Relaxed structures from a DFT study of the step SiH3CH3(g) → SiH2CH3* + H* (at an adatom and the nearest rest atom (bare Si and bare Si)) on clean Si(111)-2×2 with adatoms

They can include metastable forms, forms that only their symmetry keeps from distorting, and reference structures, such as a clean host or a free molecule. Many lattices were held, and may come from another functional. Learned potentials proposed many of the starting structures, and made any amorphous part.

A slab (1 C, 18 H and 100 Si atoms), relaxed in r2SCAN+rVV10 with the first 36 atoms held:
119
Lattice="13.3149 0 0 6.6575 11.5311 0 0 0 26" pbc="T T F"
H 0 0 4.75
H 6.657 0 4.75
H 3.329 1.922 4.75
H 9.986 1.922 4.75
H 6.658 3.844 4.75
H 13.315 3.844 4.75
H 3.329 5.766 4.75
H 9.986 5.766 4.75
H 6.657 7.687 4.75
H 13.315 7.687 4.75
H 9.986 9.609 4.75
H 16.644 9.609 4.75
Si 0 0 6.24
Si 6.657 0 6.24
Si 3.329 1.922 6.24
Si 9.986 1.922 6.24
Si 6.658 3.844 6.24
Si 13.315 3.844 6.24
Si 3.329 5.766 6.24
Si 9.986 5.766 6.24
Si 6.657 7.687 6.24
Si 13.315 7.687 6.24
Si 9.986 9.609 6.24
Si 16.644 9.609 6.24
Si 2.219 0 7.025
Si 8.877 0 7.025
Si 5.548 1.922 7.025
Si 12.205 1.922 7.025
Si 2.219 3.844 7.025
Si 8.877 3.844 7.025
Si 5.548 5.766 7.025
Si 12.205 5.766 7.025
Si 8.877 7.687 7.025
Si 15.534 7.687 7.025
Si 5.548 9.609 7.025
Si 12.205 9.609 7.025
Si 5.543 1.922 9.333
Si 12.208 5.77 9.334
Si 5.55 9.605 9.334
Si 2.213 0.005 9.388
Si 12.207 1.922 9.385
Si 8.876 3.85 9.385
Si 15.528 3.838 9.388
Si 5.556 5.768 9.388
Si 8.874 7.683 9.39
Si 15.531 7.691 9.389
Si 12.213 9.607 9.388
Si 15.533 11.525 9.385
Si 4.45 0.019 10.14
Si 7.734 1.922 10.128
Si 4.45 3.825 10.14
Si 11.114 3.875 10.138
Si 11.108 7.666 10.149
Si 17.772 11.499 10.138
Si 14.418 1.921 10.203
Si 7.769 5.765 10.207
Si 14.4 5.765 10.15
Si 4.45 7.708 10.15
Si 7.742 9.609 10.15
Si 14.427 9.609 10.205
Si 4.48 0.057 12.494
Si 7.709 1.922 12.467
Si 4.48 3.787 12.495
Si 11.131 3.906 12.479
Si 14.342 5.757 12.508
Si 11.129 7.613 12.506
Si 17.787 7.761 12.508
Si 7.685 9.618 12.508
Si 17.788 11.468 12.479
Si 14.402 1.922 12.577
Si 7.775 5.774 12.582
Si 14.433 9.599 12.579
Si 9.993 1.922 12.901
Si 16.641 5.769 12.926
Si 9.984 9.604 12.927
Si 13.307 0.01 13.421
Si 3.309 1.922 13.355
Si 6.675 3.848 13.38
Si 13.307 3.834 13.421
Si 9.98 5.754 13.419
Si 6.659 7.682 13.408
Si 13.317 7.693 13.408
Si 16.638 9.621 13.42
Si 13.334 11.524 13.374
Si 9.987 1.923 15.134
Si 16.631 5.779 15.204
Si 9.973 9.602 15.204
Si 3.348 1.923 15.745
Si 6.683 0.029 15.769
Si 6.682 3.817 15.779
Si 13.202 3.939 15.829
Si 10.122 5.738 15.825
Si 13.24 7.554 15.814
Si 6.586 7.824 15.815
Si 16.778 9.643 15.827
Si 19.858 11.437 15.829
Si 15.552 3.963 16.332
Si 5.427 5.784 16.33
Si 15.588 7.615 16.32
Si 8.933 7.765 16.323
Si 12.086 9.595 16.331
Si 8.894 11.413 16.333
Si 9.009 0.18 16.392
Si 11.992 1.922 16.388
Si 9.011 3.669 16.39
Si 5.545 1.919 16.537
Si 12.201 5.763 16.924
Si 18.857 9.613 16.925
Si 16.632 5.777 17.611
Si 9.98 9.603 17.612
Si 9.992 1.923 17.805
Si 5.471 1.854 18.888
H 6.056 0.555 19.325
H 4.037 1.86 19.293
H 9.969 1.928 19.304
H 7.441 3.268 19.42
H 5.964 4.24 19.366
C 6.381 3.281 19.685
H 6.303 3.221 20.774

A slab (1 C, 18 H and 100 Si atoms), relaxed in rev-vdW-DF2 with the first 36 atoms held:
119
Lattice="13.3149 0 0 6.6575 11.5311 0 0 0 26" pbc="T T F"
H 0 0 4.75
H 6.657 0 4.75
H 3.329 1.922 4.75
H 9.986 1.922 4.75
H 6.658 3.844 4.75
H 13.315 3.844 4.75
H 3.329 5.766 4.75
H 9.986 5.766 4.75
H 6.657 7.687 4.75
H 13.315 7.687 4.75
H 9.986 9.609 4.75
H 16.644 9.609 4.75
Si 0 0 6.24
Si 6.657 0 6.24
Si 3.329 1.922 6.24
Si 9.986 1.922 6.24
Si 6.658 3.844 6.24
Si 13.315 3.844 6.24
Si 3.329 5.766 6.24
Si 9.986 5.766 6.24
Si 6.657 7.687 6.24
Si 13.315 7.687 6.24
Si 9.986 9.609 6.24
Si 16.644 9.609 6.24
Si 2.219 0 7.025
Si 8.877 0 7.025
Si 5.548 1.922 7.025
Si 12.205 1.922 7.025
Si 2.219 3.844 7.025
Si 8.877 3.844 7.025
Si 5.548 5.766 7.025
Si 12.205 5.766 7.025
Si 8.877 7.687 7.025
Si 15.534 7.687 7.025
Si 5.548 9.609 7.025
Si 12.205 9.609 7.025
Si 5.542 1.921 9.34
Si 12.208 5.771 9.341
Si 5.551 9.603 9.341
Si 2.212 0.005 9.398
Si 12.206 1.922 9.394
Si 8.876 3.85 9.394
Si 15.528 3.837 9.398
Si 5.556 5.768 9.398
Si 8.874 7.683 9.399
Si 15.531 7.691 9.398
Si 12.213 9.606 9.398
Si 15.533 11.524 9.395
Si 7.732 1.922 10.144
Si 4.449 0.019 10.158
Si 14.417 1.921 10.223
Si 4.45 3.824 10.158
Si 11.115 3.877 10.154
Si 7.769 5.765 10.226
Si 14.399 5.765 10.169
Si 4.45 7.709 10.169
Si 11.108 7.665 10.168
Si 7.741 9.608 10.169
Si 14.427 9.608 10.225
Si 17.772 11.497 10.154
Si 4.482 0.06 12.521
Si 7.704 1.921 12.49
Si 4.482 3.784 12.521
Si 11.133 3.911 12.503
Si 14.335 5.756 12.536
Si 11.132 7.608 12.534
Si 17.788 7.767 12.536
Si 7.679 9.618 12.536
Si 17.791 11.463 12.503
Si 14.398 1.922 12.607
Si 7.776 5.775 12.612
Si 14.434 9.597 12.609
Si 9.993 1.921 12.916
Si 16.639 5.77 12.945
Si 9.983 9.603 12.948
Si 3.306 1.922 13.392
Si 6.677 3.848 13.417
Si 13.335 11.523 13.412
Si 13.304 0.01 13.465
Si 13.304 3.833 13.465
Si 9.981 5.752 13.462
Si 6.658 7.681 13.45
Si 13.316 7.692 13.45
Si 16.638 9.622 13.464
Si 9.988 1.923 15.16
Si 16.628 5.781 15.24
Si 9.97 9.601 15.243
Si 6.686 0.026 15.813
Si 3.345 1.924 15.787
Si 6.685 3.818 15.821
Si 13.193 3.947 15.88
Si 10.132 5.736 15.876
Si 13.233 7.544 15.863
Si 6.579 7.834 15.863
Si 16.789 9.644 15.878
Si 19.849 11.429 15.881
Si 9.012 0.181 16.44
Si 11.991 1.922 16.436
Si 9.015 3.666 16.437
Si 15.547 3.964 16.379
Si 5.428 5.786 16.375
Si 15.584 7.619 16.364
Si 8.93 7.76 16.368
Si 12.086 9.592 16.379
Si 8.888 11.414 16.381
Si 5.544 1.919 16.585
Si 12.2 5.763 17.024
Si 18.857 9.612 17.025
Si 16.63 5.78 17.689
Si 9.978 9.601 17.692
Si 9.992 1.923 17.88
Si 5.476 1.858 18.945
H 6.074 0.553 19.39
H 4.031 1.862 19.358
H 9.966 1.929 19.392
H 5.958 4.265 19.405
H 7.455 3.295 19.458
C 6.388 3.304 19.735
H 6.317 3.253 20.833

A slab (1 C, 18 H and 100 Si atoms), relaxed in PBEsol with the first 36 atoms held:
119
Lattice="13.3149 0 0 6.6575 11.5311 0 0 0 26" pbc="T T F"
H 0 0 4.75
H 6.657 0 4.75
H 3.329 1.922 4.75
H 9.986 1.922 4.75
H 6.658 3.844 4.75
H 13.315 3.844 4.75
H 3.329 5.766 4.75
H 9.986 5.766 4.75
H 6.657 7.687 4.75
H 13.315 7.687 4.75
H 9.986 9.609 4.75
H 16.644 9.609 4.75
Si 0 0 6.24
Si 6.657 0 6.24
Si 3.329 1.922 6.24
Si 9.986 1.922 6.24
Si 6.658 3.844 6.24
Si 13.315 3.844 6.24
Si 3.329 5.766 6.24
Si 9.986 5.766 6.24
Si 6.657 7.687 6.24
Si 13.315 7.687 6.24
Si 9.986 9.609 6.24
Si 16.644 9.609 6.24
Si 2.219 0 7.025
Si 8.877 0 7.025
Si 5.548 1.922 7.025
Si 12.205 1.922 7.025
Si 2.219 3.844 7.025
Si 8.877 3.844 7.025
Si 5.548 5.766 7.025
Si 12.205 5.766 7.025
Si 8.877 7.687 7.025
Si 15.534 7.687 7.025
Si 5.548 9.609 7.025
Si 12.205 9.609 7.025
Si 5.542 1.922 9.33
Si 12.209 5.771 9.331
Si 5.551 9.603 9.332
Si 2.213 0.005 9.389
Si 12.207 1.922 9.385
Si 8.876 3.85 9.385
Si 15.528 3.838 9.389
Si 5.556 5.768 9.388
Si 8.874 7.683 9.39
Si 15.531 7.691 9.389
Si 12.213 9.606 9.388
Si 15.534 11.525 9.386
Si 4.45 0.019 10.14
Si 7.731 1.922 10.126
Si 4.451 3.825 10.139
Si 11.116 3.877 10.136
Si 11.109 7.665 10.15
Si 17.773 11.497 10.136
Si 14.418 1.921 10.204
Si 7.769 5.765 10.208
Si 14.399 5.765 10.151
Si 4.45 7.709 10.151
Si 7.741 9.608 10.151
Si 14.427 9.608 10.206
Si 4.484 0.063 12.495
Si 7.701 1.922 12.465
Si 4.485 3.781 12.495
Si 11.136 3.915 12.477
Si 14.334 5.757 12.51
Si 11.134 7.605 12.507
Si 17.79 7.77 12.51
Si 7.676 9.619 12.51
Si 17.793 11.46 12.478
Si 14.4 1.922 12.578
Si 7.775 5.775 12.583
Si 14.433 9.599 12.58
Si 9.994 1.922 12.856
Si 16.64 5.77 12.891
Si 9.983 9.603 12.89
Si 13.307 0.013 13.431
Si 3.306 1.922 13.361
Si 13.307 3.832 13.431
Si 6.677 3.85 13.386
Si 9.978 5.753 13.428
Si 6.66 7.68 13.417
Si 13.318 7.695 13.417
Si 16.635 9.622 13.43
Si 13.336 11.522 13.382
Si 9.988 1.924 15.097
Si 16.629 5.782 15.177
Si 9.971 9.602 15.175
Si 3.345 1.924 15.747
Si 6.686 0.027 15.773
Si 6.684 3.82 15.78
Si 13.194 3.947 15.832
Si 10.133 5.738 15.828
Si 13.235 7.545 15.817
Si 6.581 7.835 15.817
Si 16.789 9.644 15.83
Si 19.85 11.43 15.832
Si 15.549 3.97 16.317
Si 5.424 5.789 16.315
Si 15.588 7.616 16.304
Si 8.934 7.766 16.304
Si 12.081 9.592 16.316
Si 8.89 11.408 16.317
Si 9.017 0.184 16.375
Si 11.987 1.923 16.372
Si 9.018 3.665 16.374
Si 5.545 1.921 16.541
Si 12.201 5.764 16.958
Si 18.857 9.613 16.957
Si 16.63 5.78 17.606
Si 9.978 9.601 17.605
Si 9.993 1.924 17.796
Si 5.47 1.857 18.893
H 6.05 0.54 19.329
H 4.02 1.868 19.293
H 9.97 1.93 19.31
H 7.455 3.267 19.418
H 5.964 4.25 19.366
C 6.386 3.284 19.693
H 6.309 3.225 20.792
